Relaxed structures from a DFT study of the fcc Cu(111) / 4 atomic planes of rock-salt TaN(001) / fcc Cu(111) junction

They can include metastable forms and reference structures, such as a clean host or a free molecule. Learned potentials proposed many of the starting structures, and made any amorphous part.

The stack (Cu50N12Ta12), relaxed in r2SCAN under constraints:
74
Lattice="4.3852 0 0 -2.1926 6.4124 0 0 0 42" pbc="T T F"
Cu 3.005 0 6.5
Cu 0.812 1.282 6.5
Cu 3.005 2.565 6.5
Cu 0.812 3.847 6.5
Cu -1.381 5.13 6.5
Cu 1.527 0 8.553
Cu 3.719 1.282 8.553
Cu 1.527 2.565 8.553
Cu -0.666 3.847 8.553
Cu 1.527 5.13 8.553
Cu 2.244 1.281 10.594
Cu 0.057 2.563 10.592
Cu 2.244 3.847 10.594
Cu 0.051 5.129 10.605
Cu -2.142 6.41 10.604
Cu 0.767 1.28 12.65
Cu 2.968 2.565 12.629
Cu 2.947 0.008 12.658
Cu 0.767 3.846 12.651
Cu -1.439 5.123 12.657
Cu 3.685 1.287 14.722
Cu 1.527 2.558 14.709
Cu -0.707 3.837 14.717
Cu 1.423 5.137 14.74
Cu -0.765 6.397 14.742
Ta 2.613 0.465 17.028
Ta 0.316 2.603 16.983
Ta 2.628 4.745 17.02
N 0.398 0.472 17.534
N 2.562 2.607 17.53
N 0.405 4.734 17.531
N 2.585 0.461 19.384
N 0.38 2.6 19.37
N 2.594 4.752 19.377
Ta 0.398 0.477 19.669
Ta 2.567 2.612 19.663
Ta 0.403 4.724 19.666
Ta 2.599 0.457 21.77
Ta 0.38 2.59 21.763
Ta 2.573 4.757 21.765
N 2.579 2.608 22.048
N 0.402 0.468 22.063
N 0.381 4.728 22.054
N 2.605 0.462 23.902
N 0.38 2.595 23.899
N 2.571 4.746 23.9
Ta 2.543 2.604 24.405
Ta 0.356 4.736 24.41
Ta 0.465 0.465 24.45
Cu 3.644 0.443 26.726
Cu 1.492 1.719 26.712
Cu -0.638 3.019 26.687
Cu 1.554 4.28 26.69
Cu -0.705 5.582 26.714
Cu 2.204 0.44 28.804
Cu 0.021 1.724 28.781
Cu 2.227 2.998 28.774
Cu 0.033 4.295 28.774
Cu 2.213 5.569 28.783
Cu 0.731 0.442 30.84
Cu 2.929 1.724 30.838
Cu 0.737 3.007 30.828
Cu -1.455 4.288 30.828
Cu 0.736 5.571 30.838
Cu 3.647 0.44 32.879
Cu 1.454 1.722 32.879
Cu -0.738 3.005 32.879
Cu 1.454 4.287 32.879
Cu -0.738 5.57 32.879
Cu 2.169 0.44 34.932
Cu -0.024 1.722 34.932
Cu 2.169 3.005 34.932
Cu -0.024 4.287 34.932
Cu 2.169 5.57 34.932

The stack (Cu50N12Ta12), relaxed in r2SCAN under constraints:
74
Lattice="4.3852 0 0 -2.1926 6.4124 0 0 0 42" pbc="T T F"
Cu 3.005 0 6.5
Cu 0.812 1.282 6.5
Cu 3.005 2.565 6.5
Cu 0.812 3.847 6.5
Cu -1.381 5.13 6.5
Cu 1.527 0 8.553
Cu 3.719 1.282 8.553
Cu 1.527 2.565 8.553
Cu -0.666 3.847 8.553
Cu 1.527 5.13 8.553
Cu 2.251 1.281 10.592
Cu 0.054 2.563 10.593
Cu 2.244 3.846 10.602
Cu 0.053 5.127 10.606
Cu -2.14 6.411 10.595
Cu 0.778 1.281 12.63
Cu 2.965 2.566 12.646
Cu 2.961 0.001 12.654
Cu 0.759 3.838 12.659
Cu -1.437 5.135 12.656
Cu 3.724 1.285 14.711
Cu 1.508 2.548 14.722
Cu -0.755 3.854 14.737
Cu 1.424 5.116 14.742
Cu -0.711 6.411 14.718
Ta 2.523 1.125 16.989
Ta 0.411 3.264 17.021
Ta -1.736 5.399 17.019
N 0.376 1.125 17.531
N 2.596 3.258 17.533
N 0.418 5.405 17.529
N 2.577 1.123 19.373
N 0.404 3.267 19.375
N -1.78 5.397 19.377
Ta 0.383 1.128 19.664
Ta 2.596 3.254 19.666
Ta 0.415 5.406 19.666
Ta 2.609 1.123 21.766
Ta 0.389 3.269 21.765
Ta -1.805 5.393 21.766
N 0.413 1.125 22.051
N 2.583 3.257 22.058
N 0.387 5.403 22.058
N 2.614 1.123 23.903
N 0.387 3.262 23.897
N -1.809 5.399 23.898
Ta 0.471 1.125 24.418
Ta 2.559 3.261 24.421
Ta 0.359 5.399 24.425
Cu 3.634 1.151 26.697
Cu 1.477 2.425 26.707
Cu -0.648 3.73 26.704
Cu 1.547 4.982 26.705
Cu -0.712 6.286 26.71
Cu 0.778 1.153 28.78
Cu 2.978 2.445 28.773
Cu 0.797 3.717 28.791
Cu -1.395 5.003 28.792
Cu 0.786 6.275 28.773
Cu 2.268 1.152 30.824
Cu 0.074 2.434 30.833
Cu 2.27 3.718 30.838
Cu 0.078 4.998 30.838
Cu -2.119 6.282 30.833
Cu 3.742 1.153 32.878
Cu 1.549 2.436 32.878
Cu -0.644 3.718 32.878
Cu 1.549 5 32.878
Cu -0.644 6.283 32.878
Cu 0.834 1.153 34.931
Cu 3.027 2.436 34.931
Cu 0.834 3.718 34.931
Cu -1.358 5 34.931
Cu 0.834 6.283 34.931

The stack (Cu50N12Ta12), relaxed in r2SCAN under constraints:
74
Lattice="4.3852 0 0 -2.1926 6.4124 0 0 0 42" pbc="T T F"
Cu 0.119 0.002 6.5
Cu 2.311 1.285 6.5
Cu 0.119 2.567 6.5
Cu 2.311 3.85 6.5
Cu 0.119 5.132 6.5
Cu 3.026 0.002 8.553
Cu 0.833 1.285 8.553
Cu 3.026 2.567 8.553
Cu 0.833 3.85 8.553
Cu -1.359 5.132 8.553
Cu 1.551 0.001 10.594
Cu 3.75 1.283 10.592
Cu 1.552 2.567 10.594
Cu -0.642 3.849 10.605
Cu 1.551 5.13 10.604
Cu 2.276 1.285 12.628
Cu 0.075 2.568 12.65
Cu 0.075 0.001 12.65
Cu 2.254 3.843 12.658
Cu 0.062 5.14 12.658
Cu 2.991 0.007 14.719
Cu 0.837 1.28 14.706
Cu 2.991 2.555 14.718
Cu 0.734 3.857 14.742
Cu -1.459 5.117 14.744
Ta -0.366 1.278 16.984
Ta 1.938 3.42 17.021
Ta -0.256 5.553 17.025
N 1.876 1.281 17.53
N -0.28 3.41 17.531
N 1.913 5.56 17.533
N -0.307 1.277 19.373
N 1.91 3.424 19.375
N -0.282 5.551 19.379
Ta 1.884 1.284 19.663
Ta -0.281 3.406 19.666
Ta 1.911 5.562 19.667
Ta -0.278 1.274 21.766
Ta 1.891 3.427 21.765
Ta -0.307 5.549 21.767
N 1.913 1.282 22.05
N -0.302 3.411 22.056
N 1.887 5.557 22.06
N -0.272 1.277 23.902
N 1.888 3.417 23.896
N -0.311 5.555 23.899
Ta 1.969 1.28 24.422
Ta -0.319 3.416 24.42
Ta 1.852 5.553 24.43
Cu 3 0.072 26.712
Cu 0.766 1.351 26.704
Cu 2.99 2.621 26.707
Cu 0.865 3.928 26.699
Cu -1.322 5.181 26.702
Cu 0.108 0.061 28.779
Cu 2.293 1.352 28.787
Cu 0.106 2.645 28.778
Cu 2.309 3.916 28.791
Cu 0.118 5.201 28.795
Cu 3.018 0.073 30.842
Cu 0.82 1.355 30.838
Cu 3.017 2.636 30.842
Cu 0.827 3.918 30.842
Cu -1.367 5.203 30.842
Cu 1.543 0.072 32.885
Cu 3.736 1.354 32.885
Cu 1.543 2.637 32.885
Cu -0.649 3.919 32.885
Cu 1.543 5.202 32.885
Cu 0.065 0.072 34.938
Cu 2.258 1.354 34.938
Cu 0.065 2.637 34.938
Cu 2.258 3.919 34.938
Cu 0.065 5.202 34.938

One of the parted halves (Cu25N12Ta12), relaxed in r2SCAN with the first 10 atoms held:
49
Lattice="4.3852 0 0 -2.1926 6.4124 0 0 0 42" pbc="T T F"
Cu 3.005 0 6.5
Cu 0.812 1.282 6.5
Cu 3.005 2.565 6.5
Cu 0.812 3.847 6.5
Cu -1.381 5.13 6.5
Cu 1.527 0 8.553
Cu 3.719 1.282 8.553
Cu 1.527 2.565 8.553
Cu -0.666 3.847 8.553
Cu 1.527 5.13 8.553
Cu 2.245 1.282 10.594
Cu 0.059 2.565 10.592
Cu 2.245 3.849 10.594
Cu 0.051 5.131 10.605
Cu -2.141 6.412 10.604
Cu 2.977 2.569 12.627
Cu 2.956 0.009 12.662
Cu 0.773 1.281 12.651
Cu 0.773 3.854 12.652
Cu -1.429 5.128 12.661
Cu 3.68 1.292 14.727
Cu 1.521 2.565 14.693
Cu -0.709 3.844 14.726
Cu 1.444 5.14 14.749
Cu -0.748 6.404 14.748
Ta 2.625 0.449 17.032
Ta 0.332 2.583 16.96
Ta 2.629 4.716 17.035
N 0.432 0.438 17.512
N 2.536 2.582 17.531
N 0.434 4.728 17.51
N 0.317 2.584 19.371
N 2.648 0.407 19.576
Ta 0.476 0.529 19.6
Ta 2.508 2.582 19.633
Ta 0.475 4.637 19.601
N 2.648 4.758 19.572
Ta 0.592 2.584 21.699
N 0.281 0.438 21.792
N 2.902 2.584 21.81
N 0.267 4.726 21.791
Ta 2.512 0.48 21.883
Ta 2.501 4.684 21.879
Ta 0.456 0.392 23.845
Ta 0.457 4.775 23.845
Ta 2.573 2.58 23.852
N 0.399 2.583 24.056
N 2.64 4.683 24.245
N 2.642 0.48 24.25

One of the parted halves (Cu25), relaxed in r2SCAN with the first 10 atoms held:
25
Lattice="4.3852 0 0 -2.1926 6.4124 0 0 0 42" pbc="T T F"
Cu 3.647 0.44 32.879
Cu 1.454 1.722 32.879
Cu -0.738 3.005 32.879
Cu 1.454 4.287 32.879
Cu -0.738 5.57 32.879
Cu 2.169 0.44 34.932
Cu -0.024 1.722 34.932
Cu 2.169 3.005 34.932
Cu -0.024 4.287 34.932
Cu 2.169 5.57 34.932
Cu 3.694 0.43 26.764
Cu 1.5 1.713 26.764
Cu -0.69 2.995 26.764
Cu 1.502 4.277 26.765
Cu -0.691 5.559 26.765
Cu 2.219 0.432 28.789
Cu 0.026 1.714 28.79
Cu 2.219 2.996 28.79
Cu 0.027 4.279 28.791
Cu 2.219 5.562 28.79
Cu 0.74 0.436 30.835
Cu 2.932 1.719 30.835
Cu 0.741 3 30.836
Cu -1.451 4.283 30.835
Cu 0.741 5.566 30.835
